Relaxed crystal structures

LiNi2Si (Fm-3m), relaxed in r2SCAN:
{"group": "Fm-3m", "cell": {"a": 5.486}, "sites": [["Li", "4a", 0, 0, 0], ["Ni", "8c", 0.25, 0.25, 0.25], ["Si", "4b", 0.5, 0.5, 0.5]]}

Ni2BeAl (Fm-3m), relaxed in r2SCAN:
{"group": "Fm-3m", "cell": {"a": 5.492}, "sites": [["Be", "4a", 0, 0, 0], ["Ni", "8c", 0.25, 0.25, 0.25], ["Al", "4b", 0.5, 0.5, 0.5]]}

LiNi2Al (Fm-3m), relaxed in r2SCAN:
{"group": "Fm-3m", "cell": {"a": 5.628}, "sites": [["Li", "4a", 0, 0, 0], ["Ni", "8c", 0.25, 0.25, 0.25], ["Al", "4b", 0.5, 0.5, 0.5]]}

CoNi2Be3 (P-3m1), relaxed in r2SCAN:
{"group": "P-3m1", "cell": {"a": 3.646, "c": 4.461}, "sites": [["Co", "1a", 0, 0, 0], ["Ni", "2d", "1/3", "2/3", 0.6641], ["Be", "1b", 0, 0, 0.5], ["Be", "2d", "1/3", "2/3", 0.1612]]}

CoNi3Be4 (Im-3m), relaxed in r2SCAN:
{"group": "Im-3m", "cell": {"a": 5.159}, "sites": [["Co", "2a", 0, 0, 0], ["Ni", "6b", 0, 0.5, 0.5], ["Be", "8c", 0.25, 0.25, 0.25]]}

LiNi2Be (Fm-3m), relaxed in PBEsol:
{"group": "Fm-3m", "cell": {"a": 5.291}, "sites": [["Li", "4a", 0, 0, 0], ["Ni", "8c", 0.25, 0.25, 0.25], ["Be", "4b", 0.5, 0.5, 0.5]]}
